Relaxed crystal structures

BaAl2O4 (P63), relaxed in r2SCAN+rVV10:
{"group": "P6_3", "cell": {"a": 10.422, "c": 8.754}, "sites": [["Ba", "2a", 0, 0, 0], ["Ba", "6c", 0.0083, 0.5015, 0.0145], ["Al", "2b", "1/3", "2/3", 0.2045], ["Al", "2b", "1/3", "2/3", 0.8021], ["Al", "6c", 0.1535, 0.3274, 0.7068], ["Al", "6c", 0.1549, 0.3309, 0.3201], ["O", "2b", "1/3", "2/3", 1.0033], ["O", "6c", -0.0037, 0.8203, 0.7348], ["O", "6c", -0.0002, 0.3142, 0.804], ["O", "6c", 0.1085, 0.3196, 0.5134], ["O", "6c", 0.181, 0.684, 0.7451], ["O", "6c", 0.1783, 0.5011, 0.2594]]}

AlOF (Pnma), relaxed in r2SCAN+rVV10:
{"group": "Pnma", "cell": {"a": 8.974, "b": 8.483, "c": 4.809}, "sites": [["Al", "4c", 0.0727, 0.25, 0.119], ["Al", "8d", 0.1329, 0.5731, 0.4383], ["O", "4c", 0.2639, 0.25, 0.043], ["O", "8d", 0.0143, 0.084, 0.2985], ["F", "4c", 0.4783, 0.25, 0.7076], ["F", "8d", 0.2466, 0.5606, 0.1228]]}

AlOF (Pnma), relaxed in r2SCAN+rVV10:
{"group": "Pnma", "cell": {"a": 8.893, "b": 2.867, "c": 4.704}, "sites": [["Al", "4c", 0.8413, 0.25, -0.0159], ["O", "4c", 0.2295, 0.25, 0.8307], ["F", "4c", 0.0288, 0.25, 0.1931]]}

Lu4Al2O9 (P21/c), relaxed in r2SCAN+rVV10:
{"group": "P2_1/c", "cell": {"a": 7.16, "b": 10.24, "c": 11, "beta": 107.94}, "sites": [["Lu", "4e", 0.0217, 0.1015, 0.3038], ["Lu", "4e", 0.1602, 0.62, 0.5822], ["Lu", "4e", 0.3431, 0.1286, 0.942], ["Lu", "4e", 0.4781, 0.616, 0.2165], ["Al", "4e", 0.2139, 0.1723, 0.6268], ["Al", "4e", 0.3445, 0.6694, 0.8902], ["O", "4e", 0.0702, 0.234, 0.4809], ["O", "4e", 0.0786, 0.5084, 0.3922], ["O", "4e", 0.2041, 0.7484, 0.2534], ["O", "4e", 0.2102, 0.0058, 0.6483], ["O", "4e", 0.2306, 0.2471, 0.2706], ["O", "4e", 0.31, 0.5051, 0.8497], ["O", "4e", 0.3642, 0.7336, 0.0409], ["O", "4e", 0.4338, 0.2376, 0.6156], ["O", "4e", 0.4376, 0.5067, 0.6106]]}
